Relaxed surfaces of BiGaO3 (Pnma)

Miller indices refer to the conventional cell with roughly a = 5.5 Å, b = 7.7 Å, c = 5.4 Å. A slab's termination, or an adsorbate's site, needn't be the most stable one. Unless it was free, the lattice is the bulk crystal's, which may come from another functional.

A (010) slab (8 Bi, 8 Ga and 24 O atoms), relaxed in r2SCAN+rVV10 with the first 16 atoms held:
40
Lattice="5.3951 0 0 0 5.55 0 0 0 29.9054" pbc="T T F"
O 1.083 1.642 12.704
O 1.614 4.417 12.704
Ga 0 0 13.022
Ga 2.698 2.775 13.022
O 3.781 1.133 13.34
O 4.312 3.908 13.34
O 0.459 0.122 14.953
Bi 5.358 2.519 14.953
O 2.238 2.897 14.953
Bi 2.735 5.294 14.953
O 3.781 1.133 16.565
O 4.312 3.908 16.565
Ga 0 0 16.883
Ga 2.698 2.775 16.883
O 1.083 1.642 17.202
O 1.614 4.417 17.202
Bi 3.051 5.087 6.827
O 1.037 5.439 7.075
O 3.173 3.127 7.541
Ga 0.301 0.105 8.74
O 3.835 0.193 8.705
Ga 2.358 2.847 9.098
O 1.086 1.585 9.494
O 1.306 4.304 9.612
O 3.152 2.655 10.869
Bi 2.737 0.252 11.007
Bi 0.034 3.103 11.173
O 4.882 5.373 11.181
Bi 2.663 0.328 18.732
O 3.21 2.598 18.724
Bi 5.356 3.027 18.899
O 4.94 5.43 19.036
O 1.391 1.529 20.293
O 1.611 4.36 20.411
Ga 0.34 0.072 20.807
Ga 2.397 2.88 21.165
O 4.257 2.968 21.201
O 4.919 0.352 22.364
O 1.66 2.664 22.83
Bi 5.041 2.312 23.078

A (120) slab (16 Bi, 16 Ga and 48 O atoms), relaxed in r2SCAN+rVV10:
80
Lattice="5.3951 0 0 0 13.5222 0 0 0 26.9072" pbc="T T F"
O 5.345 1.147 7.059
O 0.829 7.933 7.536
Bi 0.111 12.617 7.522
Bi 0.083 5.752 7.755
O 2.21 12.69 7.95
Ga 0.296 2.563 8.099
O 1.623 3.848 8.051
O 3.323 6.271 8.095
O 3.476 9.903 8.143
Ga 5.186 9.225 8.279
O 4.434 3.801 8.745
O 0.82 10.61 8.9
Bi 2.516 7.914 9.195
Ga 2.797 4.646 9.308
Ga 2.566 11.262 9.258
Bi 2.844 0.879 9.361
O 4.487 12.792 9.486
O 0.593 1.635 9.708
O 0.987 6.001 9.729
O 4.773 8.337 9.893
O 1.83 12.857 10.486
O 3.739 5.749 10.607
Ga 0.111 0.164 10.997
O 2.274 3.645 11.009
O 3.038 10.384 10.982
Bi 0.079 3.339 11.119
Ga 5.212 6.911 11.064
Bi 5.239 10.34 11.243
O 3.839 1.299 11.395
O 1.064 8.343 11.988
O 1.043 1.456 12.203
O 3.803 7.698 12.324
O 5.031 12.411 12.349
Ga 2.701 2.394 12.597
Bi 2.755 5.595 12.558
Ga 2.665 9.178 12.639
O 0.285 5.877 12.696
Bi 2.703 12.707 12.887
O 4.095 3.594 13.144
O 4.406 10 13.399
O 1.708 10.647 13.508
O 1.397 3.53 13.763
Bi 0.006 7.939 14.021
O 2.983 1.247 14.211
Bi 0.057 1.529 14.349
Ga 0.003 4.73 14.31
Ga 5.363 11.469 14.268
O 2.333 8.236 14.558
O 1.106 12.948 14.583
O 3.74 5.668 14.704
O 3.761 12.303 14.919
O 1.141 5.826 15.512
Bi 2.542 10.306 15.664
Ga 2.515 0.213 15.843
Bi 2.777 3.785 15.788
O 4.972 3.479 15.898
Ga 2.809 6.96 15.91
O 0.34 10.262 15.925
O 1.041 1.375 16.3
O 4.528 7.79 16.421
O 2.075 12.31 17.015
O 3.684 1.123 17.178
O 3.29 5.49 17.199
O 1.79 7.855 17.421
Bi 0.146 6.246 17.547
Ga 0.1 2.478 17.599
Ga 5.264 9.384 17.649
Bi 5.214 12.733 17.712
O 3.518 10.036 18.007
O 1.736 3.324 18.162
Ga 2.488 11.422 18.628
O 0.626 0.854 18.812
Ga 2.994 4.561 18.808
O 0.778 10.743 18.764
O 4.32 3.277 18.856
O 4.907 7.956 18.957
Bi 2.781 1.372 19.152
Bi 2.808 8.029 19.385
O 3.526 12.713 19.372
O 2.647 5.977 19.848

A (110) slab (12 Bi, 12 Ga and 36 O atoms), relaxed in r2SCAN+rVV10:
60
Lattice="5.3951 0 0 0 9.5101 0 0 0 28.3965" pbc="T T F"
Bi 2.672 7.924 7.212
O 2.799 0.553 7.412
O 0.521 7.873 7.572
O 2.029 5.706 7.891
Ga 0.426 6.319 8.614
Ga 2.66 1.595 8.851
O 3.583 7.629 9.194
O 4.959 4.856 9.351
O 1.657 2.981 9.545
Bi 5.283 9.293 9.474
O 4.23 2.061 9.781
Bi 2.834 4.991 9.787
O 2.031 0.283 10.081
O 0.918 7.312 10.18
Ga 0.074 3.304 10.602
Ga 2.633 8.121 10.896
O 4.355 9.024 11.514
O 3.183 6.485 11.798
Bi 2.829 1.677 11.889
O 3.887 3.788 11.89
O 1.084 4.543 11.914
O 0.485 1.883 12.034
Bi 0.049 6.673 12.288
O 1.63 8.723 12.452
Ga 2.725 4.977 12.981
Ga 0.097 0.207 13.06
O 3.902 1.079 13.832
Bi 0.045 3.296 13.825
O 2.324 3.42 14.177
O 4.3 5.45 14.159
O 1.603 6.093 14.237
O 5.022 8.122 14.219
O 1.204 0.953 14.564
Bi 2.742 8.246 14.572
Ga 2.794 1.826 15.336
Ga 0.027 6.566 15.415
O 4.328 2.82 15.944
Bi 2.747 4.87 16.108
O 3.182 0.149 16.363
Bi 0.131 0.356 16.507
O 3.782 7 16.483
O 1.189 7.755 16.506
O 0.485 5.057 16.598
O 1.658 2.519 16.882
Ga 5.33 3.422 17.5
Ga 2.772 8.239 17.794
O 3.615 4.23 18.216
O 4.729 1.749 18.316
Bi 0.137 6.552 18.609
O 1.532 9.482 18.616
Bi 2.585 2.249 18.923
O 4.355 8.561 18.852
O 2.261 6.687 19.045
O 0.886 3.914 19.202
Ga 5.357 0.438 19.545
Ga 3.123 5.223 19.782
O 4.726 5.837 20.505
O 3.218 3.67 20.824
O 0.102 1.48 20.984
Bi 5.37 3.619 21.184

A (100) slab (8 Bi, 8 Ga and 24 O atoms), relaxed in r2SCAN+rVV10 with the first 16 atoms held:
40
Lattice="5.3951 0 0 0 7.7227 0 0 0 25.0504" pbc="T T F"
Bi 5.358 1.931 10.882
O 3.157 5.792 11.015
Ga 2.698 0 11.138
Ga 2.698 3.861 11.138
O 2.238 1.931 11.26
Bi 0.037 5.792 11.394
O 4.312 0.318 12.27
O 4.312 3.543 12.27
O 1.614 4.18 12.78
O 1.614 7.404 12.78
Bi 2.735 1.931 13.657
O 4.936 5.792 13.79
Ga 0 0 13.913
Ga 0 3.861 13.913
O 0.459 1.931 14.035
Bi 2.66 5.792 14.169
O 1.629 4.023 7.372
O 1.629 7.561 7.372
Bi 2.579 1.931 7.809
O 4.872 5.792 8.193
O 0.559 1.931 8.513
Ga 0.114 3.956 8.483
Bi 2.654 5.792 8.467
Ga 0.114 7.628 8.483
O 3.792 0.398 9.318
O 3.792 3.463 9.318
O 1.057 4.167 10.119
O 1.057 7.417 10.119
O 3.754 0.305 14.932
O 3.754 3.556 14.932
O 1.094 4.26 15.732
O 1.094 7.324 15.732
O 3.256 5.792 16.538
Ga 2.812 0.095 16.568
Bi 5.352 1.931 16.583
Ga 2.812 3.767 16.568
O 2.174 1.931 16.857
Bi 5.277 5.792 17.241
O 4.326 0.162 17.679
O 4.326 3.699 17.679

A (120) slab (24 Bi, 24 Ga and 72 O atoms), relaxed in r2SCAN+rVV10 with the first 40 atoms held:
120
Lattice="5.3951 0 0 0 13.5222 0 0 0 33.2465" pbc="T T F"
O 4.312 9.932 13.569
O 1.614 3.59 13.86
Bi 5.358 7.871 14.1
O 3.157 1.22 14.176
Ga 0 4.701 14.246
Ga 0 11.462 14.246
O 2.238 8.182 14.316
Bi 0.037 1.531 14.392
O 3.781 5.813 14.632
O 1.083 12.992 14.923
O 3.781 12.21 15.154
O 1.083 5.867 15.445
Bi 2.735 10.149 15.685
Ga 2.698 0.218 15.831
O 4.936 3.498 15.761
Ga 2.698 6.979 15.831
O 0.459 10.46 15.901
Bi 2.66 3.809 15.977
O 4.312 8.091 16.216
O 1.614 1.748 16.507
O 4.312 0.966 16.739
O 1.614 8.145 17.03
O 3.157 5.776 17.346
Bi 5.358 12.427 17.269
Ga 0 2.496 17.416
Ga 0 9.257 17.416
O 2.238 12.738 17.486
Bi 0.037 6.087 17.562
O 3.781 10.368 17.801
O 1.083 4.026 18.092
O 3.781 3.244 18.324
O 1.083 10.423 18.615
Bi 2.735 1.183 18.854
O 4.936 8.054 18.931
Ga 2.698 4.774 19.001
Ga 2.698 11.535 19.001
O 0.459 1.494 19.07
Bi 2.66 8.364 19.147
O 4.312 12.646 19.386
O 1.614 6.304 19.677
O 5.229 1.095 7.114
O 0.664 7.876 7.465
Bi 5.39 5.736 7.635
Bi 0.055 12.585 7.621
O 3.241 6.164 7.949
O 3.626 10.174 8.039
Ga 0.244 2.516 8.124
O 1.582 3.774 8.056
O 2.145 12.698 8.095
Ga 5.162 9.234 8.243
O 4.401 3.777 8.722
O 0.908 10.484 9.044
Bi 2.457 7.699 9.217
Ga 2.78 4.561 9.256
Ga 2.652 11.216 9.267
Bi 2.809 0.892 9.421
O 0.856 6.039 9.633
O 4.477 12.768 9.59
O 0.598 1.603 9.735
O 4.686 8.415 9.877
O 3.507 5.948 10.454
O 1.797 12.898 10.65
O 2.328 3.662 11.036
Ga 5.161 6.939 11.019
Ga 0.081 0.198 11.082
Bi 0.117 3.377 11.134
O 3.083 10.514 11.057
Bi 5.347 10.226 11.186
O 3.813 1.273 11.425
O 1.157 8.308 11.733
O 1.005 1.547 12.257
O 3.869 7.704 12.279
O 0.33 5.746 12.51
O 5.004 12.487 12.526
Bi 2.695 5.644 12.567
Ga 2.665 9.155 12.629
Ga 2.74 2.398 12.673
Bi 2.747 12.583 12.75
O 4.276 3.518 13.098
O 1.631 10.672 13.385
O 4.328 5.563 19.861
O 1.579 12.717 20.148
Bi 0.049 3.653 20.497
Ga 0.042 0.315 20.574
Ga 5.363 7.081 20.617
O 2.307 3.749 20.72
O 3.028 10.49 20.736
Bi 5.392 10.591 20.68
O 3.703 1.166 20.99
O 1.172 8.532 20.968
O 3.854 7.928 21.513
O 1.116 1.441 21.822
Bi 2.649 6.01 22.061
Bi 2.815 12.859 22.112
Ga 2.778 2.516 22.165
O 0.385 5.722 22.19
Ga 2.464 9.297 22.228
O 5.026 12.574 22.211
O 4.495 3.338 22.597
O 0.81 10.288 22.793
O 1.988 7.821 23.37
O 3.296 1.111 23.511
O 3.553 10.197 23.613
O 1.779 3.468 23.656
Bi 0.112 1.822 23.825
Ga 5.35 5.02 23.98
Bi 5.155 8.537 24.03
Ga 0.082 11.675 23.99
O 3.605 5.752 24.203
O 1.703 12.458 24.525
Ga 2.464 7.002 25.004
Ga 2.942 0.198 25.122
O 4.843 3.538 25.151
O 0.929 6.062 25.207
O 4.28 12.462 25.191
O 0.544 10.072 25.297
Bi 2.752 3.651 25.625
Bi 2.692 10.5 25.612
O 3.361 8.36 25.782
O 2.531 1.619 26.132

A (010) slab (12 Bi, 12 Ga and 36 O atoms), relaxed in r2SCAN+rVV10 with the first 24 atoms held:
60
Lattice="5.3951 0 0 0 5.55 0 0 0 37.6281" pbc="T T F"
O 0.459 0.122 14.953
Bi 5.358 2.519 14.953
O 2.238 2.897 14.953
Bi 2.735 5.294 14.953
O 3.781 1.133 16.565
O 4.312 3.908 16.565
Ga 0 0 16.883
Ga 2.698 2.775 16.883
O 1.083 1.642 17.202
O 1.614 4.417 17.202
Bi 2.66 0.256 18.814
O 3.157 2.653 18.814
Bi 0.037 3.031 18.814
O 4.936 5.428 18.814
O 1.083 1.642 20.426
O 1.614 4.417 20.426
Ga 0 0 20.745
Ga 2.698 2.775 20.745
O 3.781 1.133 21.063
O 4.312 3.908 21.063
O 0.459 0.122 22.675
Bi 5.358 2.519 22.675
O 2.238 2.897 22.675
Bi 2.735 5.294 22.675
Bi 3.058 5.076 6.804
O 1.045 5.437 7.048
O 3.152 3.111 7.496
Ga 0.316 0.096 8.715
O 3.848 0.157 8.696
Ga 2.361 2.841 9.07
O 1.1 1.568 9.479
O 1.302 4.29 9.591
O 3.187 2.631 10.806
Bi 2.762 0.261 10.97
Bi 0.051 3.114 11.179
O 4.906 5.371 11.188
O 1.133 1.646 12.735
O 1.64 4.377 12.667
Ga 0.026 0.029 13.009
Ga 2.696 2.761 13.044
O 3.79 1.161 13.323
O 4.313 3.87 13.34
O 3.779 1.095 24.288
O 4.303 3.936 24.305
Ga 2.671 2.804 24.619
Ga 0.001 5.536 24.584
O 1.565 4.421 24.893
O 1.057 1.602 24.961
Bi 2.646 0.339 26.45
O 3.187 2.596 26.44
Bi 5.33 3.036 26.658
O 4.905 5.406 26.822
O 1.395 1.515 28.037
O 1.598 4.343 28.149
Ga 0.336 0.066 28.558
Ga 2.382 2.871 28.913
O 4.245 2.932 28.932
O 4.94 0.336 30.132
O 1.653 2.662 30.58
Bi 5.035 2.301 30.824
